Relaxed structures: amorphous Zr64Hf16Al12Si8 oxynitride with 29% N

A learned potential made each cell by melting and quenching, and DFT then relaxed it at 0 K.

A cell of the glass, with its volume free (Al4Hf6N18O45Si3Zr24), relaxed in r2SCAN+rVV10:
100
Lattice="10.6725 0 0 0 10.6725 0 0 0 10.6725" pbc="T T T"
O 5.663 0.413 0.003
N 9.094 5.922 0.021
N 8.749 3.244 0.372
Zr 2.329 4.019 0.425
O 1.727 10.469 0.498
O 0.934 2.268 0.733
Zr 4.844 6.386 0.887
O 8.187 0.444 1.026
Zr 2.786 8.715 0.968
Hf 7.614 4.929 1.128
O 10.027 8.637 1.209
O 3.568 2.31 1.294
O 1.728 6.907 1.369
Zr 6.479 10.087 1.536
N 6.322 3.191 1.622
N 3.91 4.747 1.878
O 3.954 10.134 1.893
Zr 2.414 0.841 2.051
Si 4.685 3.23 2.148
Zr 10.15 3.245 2.083
O 1.13 4.487 2.21
O 6.474 6.371 2.384
O 3.888 7.443 2.564
O 8.867 4.922 2.674
Si 10.188 8.76 2.819
O 1.119 9.196 2.958
O 6.561 0.704 3.219
Hf 2.488 5.704 3.201
O 6.111 9.015 3.229
O 1.11 1.812 3.412
N 9.074 2.28 3.493
Hf 7.047 2.626 3.609
Al 5.47 7.404 3.63
O 9.278 7.574 3.583
O 9.494 10.011 3.657
N 4.718 2.635 3.791
Al 8.007 6.011 3.902
O 3.007 0.235 4.029
O 6.862 4.597 4.404
Zr 5.181 10.653 4.497
O 2.741 4.17 4.558
N 1.488 6.887 4.556
Zr 2.337 8.739 4.603
Zr 10.151 1.136 4.713
O 4.574 6.171 4.679
Zr 2.605 2.128 4.933
O 6.936 7.277 4.913
O 4.376 8.688 5.068
Zr 8.301 8.966 5.147
Zr 4.866 4.244 5.228
O 9.032 5.377 5.277
N 6.599 2.519 5.816
O 6.59 10.076 5.84
Zr 0.007 6.377 5.866
O 8.994 0.102 6.069
O 3.922 0.917 6.204
N 1.072 1.711 6.167
O 9.35 2.678 6.226
N 9.639 8.108 6.39
N 1.769 9.418 6.391
Zr 7.819 4.217 6.453
Zr 5.224 7.36 6.535
O 0.627 4.371 6.833
O 3.793 3.662 6.944
O 6.058 5.289 6.868
Si 0.131 2.808 6.968
Zr 7.488 1.134 7.052
Al 3.177 10.25 7.132
O 0.985 6.768 7.604
N 3.799 6.382 7.713
Zr 0.341 8.801 7.757
O 4.219 8.966 7.808
O 5.672 0.663 8.047
O 8.604 5.439 8.045
O 6.608 7.957 7.958
Zr 2.164 5.01 8.138
Hf 4.123 2.081 8.186
O 7.892 2.916 8.365
O 10.569 2.554 8.569
O 2.904 0.421 8.652
Zr 5.253 4.936 8.792
Al 3.392 7.749 8.91
O 7.868 0.276 9.03
O 10.631 10.49 8.979
N 2.499 3.008 9.193
Zr 5.853 9.629 9.179
O 9.716 8.089 9.34
N 5.406 3.06 9.413
Hf 9.551 4.23 9.415
Zr 7.911 7.054 9.357
Zr 1.295 1.287 9.592
O 1.781 8.134 9.609
N 0.838 5.048 9.846
O 3.582 5.424 10.028
Zr 7.054 2.059 10.232
N 6.372 5.802 10.258
N 4.379 8.199 10.427
Zr 9.073 9.916 10.359
Hf 0.263 6.892 10.621
N 7.287 8.773 10.592

A cell of the glass, with its volume free (Al5Hf6N19O45Si3Zr24), relaxed in r2SCAN+rVV10:
102
Lattice="10.8827 0 0 0 10.8827 0 0 0 10.8827" pbc="T T T"
Hf 9.634 9.34 0.145
O 4.346 6.153 0.166
O 5.129 9.147 0.17
O 0.292 1.81 0.316
Zr 3.057 4.663 0.485
Hf 4.85 1.95 0.655
O 6.685 2.867 0.698
Hf 7.617 7.205 1.016
O 2.847 8.913 1.08
N 0.434 10.041 1.102
Zr 8.076 4.063 1.226
Al 0.538 6.529 1.219
O 8.536 10.605 1.169
N 9.66 7.241 1.29
O 1.208 4.932 1.708
O 4.429 0.504 2.045
Zr 10.073 1.217 1.995
N 3.921 3.375 2.011
Si 1.517 9.185 2.009
Zr 4.618 9.369 2.15
O 9.731 3.331 2.34
O 7.078 5.68 2.326
O 6.608 8.604 2.358
O 1.075 7.664 2.51
O 7.809 1.493 3.015
N 0.852 1.592 3.154
O 4.144 7.679 3.225
Zr 0.681 3.712 3.274
N 2.096 10.018 3.301
Zr 7.877 10.129 3.272
O 9.871 10.411 3.342
Zr 2.958 0.986 3.589
Si 4.282 3.534 3.653
Zr 5.849 6.51 3.812
Zr 10.277 7.472 3.933
O 5.268 2.189 4.107
O 10.738 5.477 4.113
O 8.476 8.388 4.24
O 4.325 10.198 4.32
Si 6.884 1.667 4.373
N 2.687 3.419 4.414
N 4.976 4.805 4.539
Zr 2.882 8.598 4.752
N 6.847 0.059 4.909
Zr 0.337 10.725 4.881
O 7.394 6.018 5.049
N 0.685 8.513 5.1
O 7.566 2.731 5.44
O 5.782 7.914 5.386
O 0.157 3.301 5.514
N 2.159 0.784 5.565
O 3.257 6.824 5.653
Al 1.76 2.533 5.842
N 9.815 0.903 5.858
Al 10.519 5.163 5.895
Hf 3.345 4.919 5.957
O 9.789 6.863 6.016
Al 9.355 2.624 6.247
Zr 7.722 7.813 6.175
Hf 5.215 10.502 6.167
Zr 6.96 4.578 6.49
O 9.062 4.378 6.552
N 3.573 9.207 6.628
O 1.204 5.406 6.752
Al 10.686 8.266 6.834
O 2.814 3.286 7.038
O 9.046 9.065 7.078
O 0.534 9.927 7.103
Zr 4.674 7.532 7.208
O 4.882 5.331 7.279
O 6.207 9.228 7.427
O 4.281 0.835 7.52
Zr 2.401 10.683 7.512
Zr 9.656 0.093 7.727
N 7.308 6.399 7.715
O 9.397 2.24 8.134
N 6.712 3.602 8.379
O 2.948 6.947 8.436
O 10.7 7.445 8.472
N 1.296 1.418 8.618
O 7.796 0.185 8.655
Zr 1.202 5.904 8.75
Zr 3.16 2.59 8.902
Zr 8.795 6.5 9.062
O 5.277 7.627 9.151
O 10.217 4.972 9.256
Zr 5.762 5.192 9.412
O 2.53 9.658 9.359
Zr 7.474 2.093 9.485
Zr 6.447 9.633 9.493
Hf 10.825 2.951 9.555
O 10.423 10.393 9.585
N 1.802 4.037 9.69
N 4.473 3.617 10.142
N 7.975 8.343 10.139
O 5.98 0.758 10.234
Zr 3.48 7.926 10.212
Zr 1.44 0.203 10.428
O 3.15 1.311 10.621
O 8.993 2.954 10.625
N 7.557 5.576 10.581
O 1.654 6.726 10.736

A cell of the glass, with its volume free (Al4Hf6N18O45Si3Zr24), relaxed in r2SCAN+rVV10:
100
Lattice="10.8304 0 0 0 10.8304 0 0 0 10.8304" pbc="T T T"
O 10.31 8.158 0.044
O 7.838 1.563 0.055
Al 6.906 8.111 0.399
O 5.184 8.481 0.424
O 7.924 9.642 0.422
O 0.699 10.381 0.731
O 5.132 0.679 0.838
O 5.365 3.283 0.757
O 2.295 5.165 0.782
Si 4.245 2.12 0.905
Zr 3.543 6.61 0.851
Hf 6.455 4.875 1.123
O 10.234 5.726 1.108
Hf 7.11 0.511 1.625
Zr 0.798 4.141 1.648
O 7.439 6.866 1.58
Zr 9.834 9.543 1.578
N 2.543 8.309 1.661
Zr 4.122 9.795 1.652
N 0.849 2.07 1.849
O 4.939 5.901 2.315
O 9.168 0.533 2.364
O 3.711 2.121 2.433
O 7.699 4.464 2.686
N 6.322 9.613 2.687
O 9.195 8.106 2.836
Zr 9.394 5.946 2.938
O 10.173 4.117 3.131
N 6.754 1.567 3.248
O 0.344 9.786 3.217
Zr 0.405 0.963 3.425
O 2.137 4.271 3.383
Zr 8.386 2.759 3.648
Zr 1.722 8.32 3.612
O 3.884 10.237 3.564
Zr 7.274 8.087 3.666
O 0.479 6.649 3.804
Si 4.638 6.017 3.924
Hf 3.484 2.957 4.207
N 3.2 6.874 4.229
Zr 5.797 0.055 4.365
O 10.075 2.077 4.676
N 4.856 4.49 4.668
N 5.799 7.019 4.746
O 1.871 1.393 4.815
O 8.433 6.125 4.781
Zr 1.731 5.45 5.056
O 4.601 1.501 5.282
O 7.552 3.341 5.325
O 7.945 9.11 5.26
N 2.177 9.288 5.51
Zr 6.704 5.186 5.575
O 7.333 0.681 5.851
O 2.33 3.614 5.883
O 10.788 4.75 5.906
Zr 3.907 8.003 5.958
O 5.404 9.507 5.962
Al 8.752 10.461 6.148
Zr 3.052 0.324 6.334
Zr 0.517 2.616 6.298
O 10.445 7.923 6.386
O 10.317 0.34 6.485
Zr 9.648 6.23 6.686
N 2.223 6.813 6.774
Zr 6.354 2.173 6.859
Al 1.218 8.414 6.899
O 7.588 6.531 7.184
Zr 6.778 8.519 7.201
O 6.559 4.182 7.383
O 3.457 9.628 7.635
N 1.717 1.332 7.68
O 4.619 1.591 7.729
O 8.489 9.637 7.707
N 5.013 7.257 7.842
O 10.109 3.193 7.947
Al 0.257 0.143 8.068
O 7.588 1.679 8.347
Hf 3.044 5.948 8.406
O 0.889 9.321 8.44
N 1.798 4.293 8.479
O 4.44 4.477 8.64
Zr 3.222 2.762 8.671
N 10.217 5.767 8.704
Zr 6.263 5.638 8.839
O 6.218 9.686 8.827
Si 0.215 4.258 8.934
Zr 4.346 8.952 9.241
Zr 8.137 10.754 9.38
N 10.038 0.66 9.507
Zr 8.771 2.878 9.692
O 7.535 7.404 9.711
N 2.825 7.391 9.814
N 7.761 4.688 10.247
Hf 9.232 6.379 10.325
N 10.738 3.417 10.447
Hf 1.435 8.8 10.452
O 3.097 10.042 10.48
N 2.986 2.131 10.582
O 5.309 5.973 10.623
Zr 0.949 1.465 10.777

A cell of the glass, with its volume free (Al5Hf6N19O45Si3Zr24), relaxed in r2SCAN+rVV10:
102
Lattice="10.7269 0 0 0 10.7269 0 0 0 10.7269" pbc="T T T"
Zr 0.855 9.672 0.141
Al 6.362 1.381 0.247
O 8.095 2.192 0.205
O 7.178 5.067 0.153
Si 8.953 0.803 0.485
O 4.59 9.614 0.454
Zr 1.257 2.288 0.706
O 7.616 10.572 0.734
O 7.198 8.038 1.01
Zr 9.122 4.212 1.083
O 5.063 6.466 1.138
N 10.263 1.211 1.446
Zr 4.422 3.596 1.437
O 10.188 8.379 1.428
O 0.429 4.096 1.501
Al 6.81 6.265 1.463
N 2.349 7.11 1.653
N 8.72 6.058 1.8
N 5.564 1.011 1.927
O 1.802 9.894 1.891
N 2.885 2.307 2.033
Zr 3.702 10.695 2.066
Zr 6.636 9.647 2.513
Zr 1.644 5.372 2.699
O 3.663 4.831 2.842
O 6.064 3.514 2.854
O 8.949 3.438 3.009
Hf 4.382 6.859 3.108
N 4.665 9.026 3.054
Hf 9.303 7.527 3.192
O 8.087 0.257 3.326
O 6.387 6.096 3.297
Zr 1.472 8.32 3.341
Zr 9.562 1.575 3.501
N 0.208 6.501 3.713
O 0.785 1.265 3.845
Zr 5.666 1.694 3.904
N 7.562 8.448 3.935
O 3.817 0.674 4.049
Zr 7.446 4.37 4.209
N 2.677 6.802 4.163
O 10.338 9.228 4.168
Zr 2.406 2.468 4.284
O 1.266 4.141 4.478
O 8.549 6.134 4.73
O 6.128 10.558 4.832
O 7.351 2.389 4.91
Al 6.859 7.025 4.945
N 2.284 9.474 4.854
O 4.302 2.943 5.004
O 5.071 7.411 5.15
Zr 4.265 9.467 5.234
Zr 8.069 9.925 5.307
O 9.479 0.727 5.543
Zr 0.794 10.582 5.46
Zr 10.56 5.442 5.556
O 6.244 4.893 5.774
O 9.239 3.862 5.94
Al 2.721 6.736 5.921
O 1.854 1.587 6.095
O 1.038 6.955 6.424
Hf 4.791 3.771 6.746
N 7.028 7.591 6.726
Zr 8.164 2.371 6.839
O 3.558 5.418 6.766
O 3.402 8.08 6.928
O 9.367 8.807 6.9
O 4.649 10.565 7.229
N 7.592 0.191 7.289
O 0.838 4.5 7.273
O 6.003 2.206 7.368
Zr 5.186 6.878 7.444
O 9.405 6.177 7.518
Si 8.49 7.527 7.533
N 0.906 10.303 7.658
Si 6.012 0.6 7.804
O 3.276 2.879 7.929
N 9.978 1.923 7.953
Hf 9.579 10.625 8.048
Hf 1.403 1.696 8.089
Zr 1.323 8.147 8.079
Hf 10.005 4.146 8.449
O 5.418 4.988 8.445
O 7.929 3.701 8.483
Zr 2.451 4.497 8.838
O 2.229 6.475 9.004
O 8.098 7.975 9.131
N 5.032 7.917 9.18
Zr 3.699 10.278 9.326
N 5.844 0.325 9.474
Al 6.538 4.142 9.528
O 10.653 8.182 9.547
N 0.925 3.282 9.572
N 2.409 8.826 9.832
Zr 6.413 9.009 10.027
O 9.662 10.607 10.035
N 2.126 0.769 10.07
O 9.815 5.333 10.138
O 5.601 2.952 10.499
O 3.318 4.706 10.714
Zr 3.426 7.028 10.668
Zr 9.261 7.203 10.724

A cell of the glass, with its volume free (Al4Hf6N18O45Si3Zr24), relaxed in r2SCAN+rVV10:
100
Lattice="10.7629 0 0 0 10.7629 0 0 0 10.7629" pbc="T T T"
O 6.643 3.127 0.144
O 1.602 4.039 0.213
O 2.154 6.729 0.227
O 9.308 10.414 0.209
Al 0.02 0.715 0.528
Al 2.663 2.617 0.498
O 6.354 6.824 0.63
O 4.265 8.457 0.552
Zr 0.315 5.807 0.789
Zr 5.139 10.434 0.995
O 9.816 4.123 1.163
Si 7.648 5.967 1.194
Zr 2.234 8.753 1.283
Hf 9.624 8.601 1.57
Zr 5.343 3.445 1.664
O 0.627 10.046 1.677
O 5.97 1.299 1.874
Hf 4.932 7.108 2.012
O 4.127 5.157 2.077
O 0.578 7.582 2.124
O 3.229 10.401 2.102
O 10.631 1.476 2.211
O 3.177 2.485 2.231
O 6.919 4.861 2.224
N 8.61 6.854 2.236
O 5.935 9.153 2.363
Hf 1.722 0.878 2.846
O 0.982 5.184 2.807
Zr 10.181 3.456 2.988
O 3.028 7.613 2.96
O 8.761 9.692 3.133
O 8.495 2.181 3.18
Al 6.838 1.645 3.384
Zr 2.675 4.061 3.603
Al 1.312 6.81 3.594
O 5.616 2.817 3.868
N 5.75 7.043 3.868
N 1.19 2.746 3.969
Hf 6.856 9.12 4.128
Zr 9.497 0.538 4.221
Zr 7.555 5.861 4.159
O 9.211 4.595 4.409
O 7.193 0.382 4.524
N 0.98 0.186 4.679
O 2.482 5.944 4.735
Hf 4.025 7.538 4.818
O 0.526 7.74 4.828
O 4.867 9.425 4.849
O 8.026 7.645 4.999
O 6.344 4.747 5.522
N 3.276 3.52 5.585
N 9.167 1.889 5.943
Zr 0.732 9.312 5.949
O 9.459 9.931 5.926
Zr 5.256 3.001 5.961
Zr 1.699 1.969 6.053
O 2.844 8.599 6.233
Zr 9.423 3.874 6.407
O 6.868 9.572 6.497
N 4.445 6.586 6.617
N 0.681 3.975 6.707
Zr 2.398 5.063 6.707
Zr 4.776 10.281 6.69
N 3.278 0.881 6.877
O 5.994 1.26 6.946
O 8.3 5.696 6.864
Zr 8.37 8.21 6.948
Zr 7.994 0.6 7.067
Hf 6.126 5.651 7.446
Si 3.564 7.755 7.521
O 10.163 7.52 7.67
N 5.587 3.757 7.886
O 1.055 9.6 7.939
O 1.041 1.608 7.998
O 2.351 6.835 8.159
N 4.357 8.998 8.325
O 8.646 9.868 8.442
N 9.314 3.892 8.547
O 2.626 4.115 8.501
N 7.274 7.263 8.475
Zr 2.397 0.213 8.939
Zr 9.115 6.021 8.88
Zr 0.649 3.337 9.014
N 7.65 1.348 9.197
O 4.85 6.184 9.243
Zr 0.799 7.881 9.172
Zr 5.585 2.258 9.301
O 0.355 5.56 9.396
Zr 5.817 8.085 9.667
O 4.405 0.663 9.859
Si 8.058 10.541 9.852
Zr 3.311 5.199 10.043
O 1.934 9.283 10.154
O 10.211 2.073 10.289
Zr 8.562 3.118 10.267
O 8.145 5.297 10.546
N 6.706 9.751 10.486
N 10.037 7.506 10.554
N 1.77 1.176 10.689
N 4.209 3.388 10.654

A cell of the glass, with its volume free (Al5Hf6N19O45Si3Zr24), relaxed in r2SCAN+rVV10:
102
Lattice="10.8561 0 0 0 10.8561 0 0 0 10.8561" pbc="T T T"
O 9.359 3.005 0.089
N 6.836 4.336 0.147
O 1.633 7.925 0.102
O 1.922 1.307 0.151
Zr 5.932 9.22 0.182
Al 3.671 1.625 0.412
Zr 2.52 9.96 0.389
O 3.947 5.656 0.526
Zr 9.774 10.068 0.646
O 1.043 3.928 0.801
O 6.768 7.526 0.82
N 9.926 7.909 1.033
Al 8.161 3.648 1.258
O 9.197 5.137 1.285
O 4.103 8.859 1.303
Al 7.219 1.082 1.427
Zr 5.333 4.75 1.477
O 4.421 2.8 1.59
O 6.187 10.558 1.744
O 0.808 9.964 1.807
O 1.48 6.199 1.948
O 8.873 0.515 1.972
Hf 8.23 6.905 2.018
N 3.175 0.499 2.324
Hf 0.227 4.687 2.461
N 7.361 2.633 2.59
Zr 0.477 7.823 2.654
O 6.916 5.465 2.811
Zr 4.58 9.969 2.998
O 8.306 8.511 3.143
N 10.076 6.307 3.446
Zr 4.03 2.193 3.534
O 10.296 3.055 3.489
O 4.6 4.567 3.565
Zr 1.618 10.774 3.746
Zr 8.866 1.524 3.778
O 1.725 4.255 3.893
O 5.699 8.492 4.036
O 5.342 0.761 4.086
Hf 6.659 4.08 4.333
N 0.439 9.067 4.335
O 2.401 1.71 4.631
N 3.113 9.626 4.642
Hf 7.565 8.99 4.848
O 10.726 0.991 4.945
O 2.532 6.999 4.854
Hf 3.29 5.194 5.039
N 8.215 0.019 5.064
Zr 0.787 2.946 5.168
O 7.746 2.552 5.294
O 5.119 2.966 5.271
Zr 9.554 6.06 5.381
Zr 4.485 8.271 5.612
N 7.641 5.161 5.765
O 8.926 7.957 5.849
Zr 1.366 8.423 5.917
Zr 6.021 1.223 6.071
Al 9.688 0.075 6.227
N 10.399 4.26 6.162
N 4.469 6.2 6.416
O 2.281 4.064 6.472
N 5.553 10.087 6.508
O 6.528 7.846 6.67
N 0.164 6.941 6.83
Hf 8.736 3.325 7.027
O 0.136 9.96 7.084
O 4.197 1.313 7.403
O 9.47 1.419 7.38
Zr 6.441 5.777 7.54
O 3.429 8.404 7.471
Si 6.62 9.249 7.547
N 8.211 9.782 7.757
O 6.945 1.706 7.896
O 5.041 4.045 7.933
Zr 0.758 5.204 7.881
Zr 9.52 8.065 7.906
Si 3.837 6.792 7.982
Zr 3.241 3.02 8.103
O 1.449 1.66 8.177
N 7.615 4.234 8.434
Zr 4.004 10.409 8.405
Al 0.703 0.076 8.54
O 8.237 6.713 8.605
O 10.155 3.804 8.681
N 2.515 6.096 8.656
O 5.201 6.77 8.861
O 5.81 9.324 8.961
Zr 8.323 0.564 9.089
O 2.104 10.018 9.141
Zr 6.169 3.084 9.426
O 1.808 3.875 9.353
O 10.439 8.847 9.575
N 10.794 6.119 9.758
N 10.296 0.523 9.897
O 4.178 2.682 9.912
Zr 8.92 5 9.862
Zr 0.427 2.517 10.189
N 4.281 10.832 10.406
Si 0.07 7.606 10.523
O 7.054 1.517 10.569
O 7.955 9.965 10.63
Zr 2.111 5.589 10.713
